Relaxed structures: amorphous Y48Al26Ta26 oxide

A learned potential made each cell by melting and quenching, and DFT then relaxed it at 0 K.

A cell of the glass, with its volume free (Al10O63Ta9Y17), relaxed in r2SCAN+rVV10:
99
Lattice="10.9331 0 0 0 10.9331 0 0 0 10.9331" pbc="T T T"
Al 6.677 1.813 0.045
O 5.801 3.415 0.057
O 9.436 7.453 0.141
Al 8.46 8.853 0.408
Al 10.764 10.552 0.391
O 10.841 3.534 0.643
O 0.876 9.182 0.654
O 4.69 9.665 0.756
O 3.044 2.053 1.024
Ta 4.088 3.631 0.983
O 0.864 6.109 1.07
O 9.35 10.106 1.349
Y 9.67 5.621 1.42
O 0.693 0.724 1.493
Y 2.669 10.08 1.453
O 6.948 0.977 1.552
Y 5.213 7.755 1.604
Ta 1.118 2.639 1.656
O 4.091 5.613 1.722
O 7.2 8.887 1.687
Al 2.287 6.075 2.087
O 2.955 7.82 2.123
O 2.307 4.113 2.175
O 8.695 3.907 2.35
O 5.199 3.516 2.59
Ta 7.669 10.534 2.641
O 6.458 6.393 2.986
Al 5.226 5.202 3.105
O 9.112 0.896 3.191
O 0.256 2.827 3.333
O 9.583 6.438 3.537
Y 10.791 10.248 3.537
O 2.085 10.22 3.605
Ta 9.066 2.726 3.651
O 1.607 6.173 3.754
O 4.905 8.738 3.786
O 6.266 0.061 3.927
O 8.635 9.398 3.957
Y 2.758 8.147 4.332
O 3.087 2.209 4.374
Y 5.265 2.204 4.39
O 7.359 2.854 4.457
O 4.164 5.2 4.476
Al 0.059 6.681 4.516
Y 7.781 7.345 4.54
Y 2.014 4.037 4.779
O 0.489 8.379 4.839
Ta 5.315 9.865 5.241
O 9.638 3.135 5.446
O 10.912 0.356 5.495
Y 2.452 0.736 5.83
O 0.437 5.497 5.856
O 6.566 5.84 5.873
O 3.504 9.589 5.911
O 4.871 0.713 5.979
O 6.581 8.787 6.034
Al 10.543 1.899 6.332
O 5.443 3.442 6.285
O 9.376 7.172 6.322
Y 7.636 3.977 6.405
Ta 4.669 5.463 6.391
O 3.745 7.13 6.416
O 1.182 2.606 6.496
O 3.022 4.514 6.702
Y 10.697 9.316 6.78
Ta 10.483 6.011 7.408
O 8.858 9.67 7.635
O 9.286 4.596 7.734
O 1.553 10.392 7.656
O 7.027 0.488 7.827
O 9.599 1.658 7.796
Y 5.364 1.851 7.916
Y 3.037 8.651 7.977
O 3.185 1.612 8.06
O 0.535 7.654 8.053
Y 7.013 8.579 8.188
Y 2.135 3.611 8.439
O 4.978 5.516 8.363
O 6.898 3.601 8.507
O 7.579 6.542 8.678
O 4.976 9.309 8.725
Ta 8.606 0.275 8.824
O 0.501 5.124 8.942
Al 1.911 0.664 8.955
O 0.971 2.076 9.5
Y 9.868 3.256 9.521
Ta 6.891 5.14 9.642
O 2.922 7.269 9.719
O 10.374 10.713 9.671
Al 4.103 6.026 9.814
O 5.454 0.986 10.023
O 7.746 9.706 9.982
O 2.849 10.563 10.032
Al 4.642 10.38 10.107
O 8.265 1.713 10.176
O 3.353 4.471 10.304
Y 0.734 7.403 10.34
O 8.441 4.744 10.606
O 5.644 6.333 10.683

A cell of the glass, with its volume free (Al9O64Ta10Y17), relaxed in r2SCAN+rVV10:
100
Lattice="10.9166 0 0 0 10.9166 0 0 0 10.9166" pbc="T T T"
Al 8.424 6.786 0.129
O 4.946 6.928 0.125
Ta 3.176 7.998 0.117
Y 0.347 5.46 0.208
O 5.692 3.11 0.488
O 7.785 8.544 0.469
O 6.988 0.742 0.571
Y 8.287 3.633 0.749
Al 10.87 1.928 0.799
Ta 3.631 4.096 0.932
O 10.017 7.098 0.888
O 1.841 7.124 1.002
Y 2.812 0.299 1.189
O 7.407 5.717 1.165
Ta 8.285 10.242 1.255
O 10.486 3.588 1.41
O 4.01 9.145 1.352
Al 5.87 6.395 1.531
O 1.984 4.598 1.57
O 9.648 0.86 1.693
O 3.559 2.465 1.77
O 4.672 5.21 2.105
O 1.193 9.89 2.053
O 1.067 1.544 2.324
Y 5.746 2.07 2.639
Y 0.136 7.85 2.578
O 9.548 9.564 2.641
O 6.92 9.947 2.635
O 7.742 2.742 2.715
O 5.685 7.606 2.737
Al 5.195 9.425 2.664
O 4.49 0.235 2.762
Ta 10.89 0.058 3.072
Y 0.989 3.661 3.366
O 10.87 5.717 3.434
O 2.139 7.8 3.782
Y 3.939 6.556 4.094
O 8.819 7.306 4.073
O 2.695 4.698 4.307
O 4.89 9.131 4.446
O 10.459 1.346 4.51
O 5.251 3.525 4.457
O 8.098 4.742 4.638
Y 6.917 8.231 4.623
Y 8.626 2.534 4.684
O 0.511 9.872 4.654
Y 4.195 0.235 4.938
O 6.45 0.95 4.881
Ta 9.672 5.893 4.898
O 2.731 1.931 5.025
Al 3.576 3.481 5.17
Al 6.412 4.706 5.182
O 5.864 6.351 5.183
O 10.46 3.899 5.255
Ta 1.705 8.422 5.494
O 0.067 7.356 5.673
O 2.668 10.032 5.957
O 3.081 7.271 6.245
Y 1.031 0.759 6.281
O 7.514 9.551 6.497
Ta 6.816 0.342 6.649
O 8.213 1.676 6.692
O 6.691 4.036 6.781
O 3.776 4.066 6.818
Al 0.128 3.852 6.933
O 9.238 6.147 6.924
O 4.98 0.129 7.046
O 0.87 5.391 7.115
O 1.271 2.653 7.395
O 1.142 8.644 7.553
Al 5.25 3.953 7.741
Ta 10.846 7.126 7.767
O 9.609 3.497 7.91
O 10.229 0.565 7.977
Y 2.845 5.724 8.013
Y 3.571 9.48 8.043
O 2.076 0.202 8.183
Y 7.947 5.071 8.406
Ta 8.969 1.84 8.641
O 4.952 2.488 8.612
O 5.315 5.498 8.555
O 7.212 0.577 8.728
O 9.738 8.275 8.749
O 5.613 8.792 8.774
Y 2.668 2.068 9.013
Y 7.769 9.163 9.109
O 3.539 7.442 9.154
O 0.931 6.507 9.264
Al 5.499 7.093 9.327
Y 0.361 10.175 9.427
O 7.439 3.033 9.465
O 7.341 6.933 9.488
O 3.009 4.185 10.01
Ta 5.94 1.691 10.112
O 9.192 5.24 10.245
O 2.364 9.509 10.247
O 9.709 2.175 10.33
O 4.275 0.829 10.384
O 9.227 10.373 10.423
O 1.248 1.253 10.64

A cell of the glass, with its volume free (Al9O63Ta9Y18), relaxed in r2SCAN+rVV10:
99
Lattice="10.9563 0 0 0 10.9563 0 0 0 10.9563" pbc="T T T"
Ta 10.716 7.073 0.022
Y 4.81 5.782 0.069
O 10.192 8.98 0.056
Y 5.153 2.221 0.188
Al 8.145 1.55 0.445
O 10.723 5.155 0.544
O 8.847 10.904 0.607
O 9.135 2.895 1.052
O 6.469 9.922 1.119
O 3.45 1.3 1.29
O 0.865 2.687 1.394
Y 8.171 5.065 1.382
O 1.075 10.667 1.435
O 9.277 6.895 1.562
Al 10.337 10.121 1.596
O 6.901 1.639 1.72
O 0.817 7.468 1.701
Ta 5.522 8.485 1.691
O 6.122 6.621 1.783
Y 2.799 3.576 2.01
O 3.417 5.878 1.953
O 3.684 9.019 2.083
O 4.923 3.402 2.519
Ta 2.48 7.56 2.744
Y 2.616 0.011 2.946
O 9.763 0.354 2.921
O 9.941 8.848 2.91
Y 7.617 10.558 3.031
O 7.053 4.544 3.08
O 9.805 4.923 3.24
Ta 10.309 6.856 3.247
Y 10.395 2.398 3.261
Ta 6.427 2.506 3.425
O 6.268 8.771 3.504
Y 5.124 5.507 3.709
O 1.221 6.201 3.707
O 1.754 8.973 3.844
O 2.782 2.348 3.963
O 6.021 0.834 4.111
O 8.305 2.491 4.09
O 3.706 7.178 4.183
O 0.967 0.672 4.395
O 8.735 6.911 4.512
Y 10.607 9.884 4.768
Y 8.238 4.637 4.876
O 5.979 3.489 5.113
O 8.332 10.15 5.172
O 0.409 3.16 5.292
O 10.941 7.631 5.374
Ta 1.849 1.917 5.6
O 6.493 6.057 5.616
Y 6.869 8.418 5.638
Y 2.099 6.762 5.691
O 3.935 5.294 5.953
Al 9.552 6.938 6.138
O 2.782 0.245 6.503
Al 5.096 2.899 6.459
O 3.38 2.728 6.629
O 9.424 5.261 6.616
Y 7.646 0.456 6.878
O 0.289 10.356 6.856
O 4.97 7.752 7
O 5.593 1.358 7.105
Ta 5.274 5.93 7.115
O 8.523 7.842 7.153
O 6.517 9.751 7.317
O 9.372 1.916 7.357
O 1.066 2.012 7.537
Y 10.823 3.896 7.537
O 1.54 5.457 7.523
O 2.129 8.133 7.478
Al 2.068 9.906 7.652
Al 4.032 0.759 7.768
O 5.459 3.981 7.829
Ta 10.657 0.654 8.218
O 3.751 10.137 8.523
O 6.758 6.145 8.571
Al 2.196 6.754 8.574
Y 3.101 3.782 8.661
O 9.066 10.607 8.696
O 3.846 6.027 8.816
Al 8.103 7.295 8.751
Y 5.374 8.836 8.896
Y 7.378 3.819 9.026
O 1.221 10.577 9.088
O 3.757 1.716 9.286
O 9.481 3.902 9.398
O 1.208 3.669 9.627
O 9.479 6.676 9.607
O 7.53 8.604 9.768
O 10.721 1.502 10.036
O 7.137 1.837 9.987
O 1.393 7.024 10.061
Al 8.772 9.744 10.206
Y 1.883 0.884 10.707
Ta 10.73 3.398 10.806
O 3.711 3.875 10.895
O 6.549 4.37 10.909
O 4.833 7.964 10.871

A cell of the glass, with its volume free (Al10O63Ta9Y17), relaxed in r2SCAN+rVV10:
99
Lattice="10.8886 0 0 0 10.8886 0 0 0 10.8886" pbc="T T T"
O 8.841 1.116 0.066
O 0.49 3.451 0.112
O 1.868 7.665 0.073
O 9.848 6.127 0.202
O 8.689 3.771 0.262
Y 2.099 5.421 0.27
O 6.679 6.164 0.295
Al 9.093 10.266 0.42
O 9.927 8.606 0.48
O 4.938 8.327 0.826
Y 1.469 9.762 0.986
O 7.471 9.614 1.053
Y 5.201 10.452 1.305
O 4 5.63 1.412
O 2.023 1.417 1.476
Y 9.963 2.134 1.53
O 5.99 3.787 1.513
Al 10.34 7.255 1.607
O 10.391 10.834 1.743
Y 7.916 5.221 1.897
Al 4.674 7.094 2.013
O 0.857 5.952 2.257
O 7.635 2.016 2.577
O 8.933 7.003 2.626
O 0.492 8.371 2.636
O 2.928 10.302 2.778
O 4.595 1.62 2.998
O 9.835 3.973 2.958
O 6.062 6.728 3.018
O 3.271 7.525 3.047
Y 7.434 8.55 3.074
Ta 2.641 1.308 3.242
Ta 6.125 2.857 3.183
O 1.963 3.321 3.271
O 5.431 9.514 3.366
Al 1.569 7.276 3.543
Ta 0.626 4.508 3.684
O 7.182 4.383 3.938
Y 10.588 10.061 3.869
O 8.464 10.232 3.956
O 1.002 0.895 4.136
Ta 3.833 9.028 4.252
O 4.668 3.961 4.559
O 1.252 6.007 4.768
O 1.847 8.621 4.787
Y 5.874 5.994 5.089
O 6.898 1.725 5.214
Al 8.119 0.394 5.288
O 7.357 7.943 5.276
O 3.649 10.577 5.263
O 9.532 1.444 5.378
Y 8.667 3.534 5.353
O 0.037 3.778 5.377
O 4.633 7.898 5.533
O 2.905 1.927 5.562
O 10.21 8.564 5.757
O 9.369 5.793 5.885
Y 0.634 1.824 6.207
Ta 3.777 3.637 6.24
Al 1.031 8.747 6.33
Ta 8.762 7.424 6.465
O 7.005 3.709 6.787
O 8.038 10.258 6.777
O 1.302 10.442 6.768
O 2.108 4.007 6.948
O 5.546 0.312 6.971
Ta 3.646 0.456 7.006
Al 6.409 1.964 6.991
O 4.733 5.133 6.972
Y 5.971 9.043 7.01
Y 0.523 5.431 7.069
O 6.953 6.485 7.184
O 4.632 2.409 7.434
O 1.151 7.553 7.551
Al 6.322 4.958 7.798
O 3.708 9.659 7.821
O 10.341 0.927 8.047
O 9.851 4.084 8.227
Al 8.707 0.212 8.254
O 7.507 1.534 8.333
O 9.097 7.428 8.336
Al 0.92 0.088 8.438
O 2.334 1.215 8.389
O 5.917 8.595 9.045
O 0.768 5.6 9.348
O 6.227 4.188 9.369
Y 0.101 7.832 9.519
O 8.732 9.884 9.519
O 4.129 6.22 9.719
O 0.893 9.906 9.736
Y 3.792 8.447 9.766
Ta 10.143 4.475 10.028
Y 7.552 8.046 10.215
Y 7.135 2.298 10.371
Y 3.244 1.673 10.452
O 3.594 3.78 10.592
Ta 5.097 5.035 10.754
O 5.327 1.305 10.88
O 3.384 10.349 10.876

A cell of the glass, with its volume free (Al9O64Ta10Y17), relaxed in r2SCAN+rVV10:
100
Lattice="10.9344 0 0 0 10.9344 0 0 0 10.9344" pbc="T T T"
Al 9.203 0.297 0.061
O 6.636 3.78 0.269
O 10.58 10.108 0.472
O 3.419 9.805 0.671
O 7.946 10.125 0.667
Ta 8.268 2.999 0.776
Y 5.037 5.363 0.829
O 0.821 3.652 0.868
Al 10.343 8.441 0.883
Y 5.607 10.675 0.994
O 9.74 1.632 1.22
Ta 2.733 3.184 1.177
Y 1.585 10.795 1.215
Y 0.956 5.942 1.332
O 6.968 6.587 1.291
O 0.847 8.059 1.814
O 6.776 1.482 1.974
O 4.53 3.146 2.027
O 2.685 4.907 2.123
O 9.202 8.057 2.213
Al 8.074 9.416 2.233
O 2.002 1.831 2.395
O 8.766 3.935 2.366
O 4.496 6.84 2.457
Al 6.053 7.508 2.549
O 6.349 9.211 2.455
O 4.325 0.494 2.883
Y 10.681 2.907 3.157
O 10.911 5.305 3.209
Ta 5.591 2.128 3.287
Y 8.686 5.986 3.29
O 1.647 10.261 3.318
O 8.921 10.133 3.598
Y 10.927 8.741 3.883
O 6.792 6.97 4.017
Ta 2.713 0.675 4.133
O 6.61 3.408 4.096
Y 3.223 6.279 4.062
O 9.049 1.803 4.248
O 1.18 1.679 4.717
O 4.043 2.186 4.718
O 1.49 7.435 4.77
Ta 8.361 0.271 5.034
O 6.558 0.755 4.958
O 4.784 5.033 5.037
O 9.693 7.252 4.979
Al 6.326 5.832 5.259
O 2.198 4.466 5.531
O 7.987 5.308 5.479
O 3.96 7.716 5.538
O 10.261 3.777 5.577
Y 0.25 5.745 5.573
O 3.252 10.625 5.658
Y 8.054 3.244 5.92
O 0.32 9.781 5.886
Ta 3.887 3.667 6.113
O 8.62 9.76 6.364
Y 2.252 8.703 6.478
Y 0.642 2.469 6.629
O 9.35 1.179 6.671
O 5.635 2.861 6.703
Y 5.055 0.661 6.786
O 6.275 6.704 6.777
Y 8.346 7.519 6.756
Al 4.992 7.836 6.915
O 2.879 2.155 7.08
O 5.617 9.429 7.133
Ta 10.281 10.453 7.423
O 1.276 6.62 7.499
O 0.913 0.523 7.816
O 4.047 4.531 7.772
O 7.86 3.032 8.134
O 6.86 0.353 8.2
O 9.478 6.194 8.174
O 3.761 7.797 8.197
O 10.367 8.722 8.208
Al 6.539 9.603 8.644
Al 8.157 1.405 8.693
O 7.604 8.236 8.817
Ta 2.562 1.328 8.907
O 1.011 2.854 8.913
Y 5.767 3.516 8.95
O 2.896 10.371 8.872
O 4.426 1.635 8.987
Ta 0.073 7.07 8.959
Y 3.009 5.804 9.065
O 9.502 0.272 9.151
O 5.822 5.63 9.635
O 1.583 8.115 9.768
O 0.893 5.443 9.922
Ta 3.49 8.754 10.022
O 5.372 9.455 9.987
Al 0.183 3.801 10.136
Y 7.761 6.454 10.06
O 7.85 1.517 10.449
O 9.39 4.005 10.497
O 3.536 4.04 10.56
O 9.993 7.139 10.719
O 2.401 1.548 10.827
O 3.703 7.015 10.789

A cell of the glass, with its volume free (Al9O63Ta9Y18), relaxed in r2SCAN+rVV10:
99
Lattice="10.7898 0 0 0 10.7898 0 0 0 10.7898" pbc="T T T"
Y 7.341 9.558 0.026
Y 7.269 3.192 0.1
O 2.047 4.716 0.215
O 7.32 5.46 0.291
O 2.509 7.48 0.417
O 9.888 5.171 0.85
O 1.404 0.956 0.986
Y 4.395 8.507 1.044
O 5.499 10.348 1.039
O 9.431 2.751 1.074
Ta 8.64 6.579 1.24
Ta 10.309 0.953 1.333
Al 5.057 1.2 1.422
O 8.771 10.598 1.391
Ta 1.128 8.443 1.694
O 6.41 2.209 1.859
Y 3.528 5.321 1.951
O 7.347 7.978 2.013
O 10.061 7.676 2.155
O 2.676 9.41 2.276
Al 9.463 4.044 2.418
O 0.208 9.943 2.582
O 3.888 1.446 2.685
O 4.429 7.198 2.729
O 5.628 4.622 2.772
O 8.447 5.631 2.928
O 1.59 6.967 2.901
O 10.651 1.654 3.032
Y 1.882 0.53 3.345
Al 6.619 3.216 3.282
O 0.093 4.539 3.282
Y 8.803 9.418 3.277
O 8.338 3.172 3.509
O 2.877 3.847 3.523
Y 6.248 6.429 3.797
Al 4.03 2.6 4.032
Y 10.367 6.472 4.17
Al 1.355 4.118 4.373
O 8 0.092 4.597
Y 2.918 7.634 4.6
O 5.659 2.737 4.688
O 8.429 7.7 4.807
Y 9.422 1.903 5.05
O 0.07 0.041 5.113
O 3.121 1.711 5.212
O 2.643 9.904 5.175
O 4.459 6.335 5.265
O 0.637 2.892 5.391
O 1.632 5.55 5.394
O 0.612 8.082 5.493
O 6.913 5.503 5.726
O 9.651 5.662 6.222
Ta 1.025 9.801 6.244
Al 3.613 0.465 6.349
O 8.36 3.236 6.511
Ta 8.011 6.806 6.531
O 4.975 10.192 6.477
Y 7.192 10.322 6.494
Y 6.16 3.481 6.773
Al 3.745 5.893 6.885
O 2.917 7.601 6.933
O 6.781 8.188 6.945
Y 1.973 2.842 7.033
O 3.855 4.1 7.002
O 9.26 0.677 7.108
O 2.026 0.504 7.24
Y 0.763 6.423 7.272
Al 9.153 4.342 7.602
O 9.492 7.807 7.635
O 6.819 1.407 7.735
O 4.287 1.68 7.74
O 5.117 6.285 8
Y 4.767 8.533 7.99
O 0.096 4.314 8.071
O 7.867 5.639 8.249
O 0.678 9.438 8.16
O 2.583 5.635 8.537
Ta 8.713 1.224 8.788
O 6.306 9.946 8.834
Ta 5.329 0.775 9.068
O 8.82 3.166 9.139
O 5.988 3.923 9.124
O 1.911 2.491 9.226
Ta 10.12 8.506 9.282
O 8.926 10.071 9.278
O 3.819 10.249 9.343
Y 3.715 3.782 9.457
O 0.434 6.879 9.513
Y 1.718 0.285 9.578
Ta 6.142 5.92 9.562
O 10.341 1.261 9.986
O 7.201 1.121 10.123
Al 1.973 6.232 10.082
O 5.79 7.759 10.133
Y 0.168 3.593 10.183
O 8.747 7.768 10.458
O 4.668 1.891 10.577
O 4.647 5.41 10.733
O 0.492 9.265 10.781
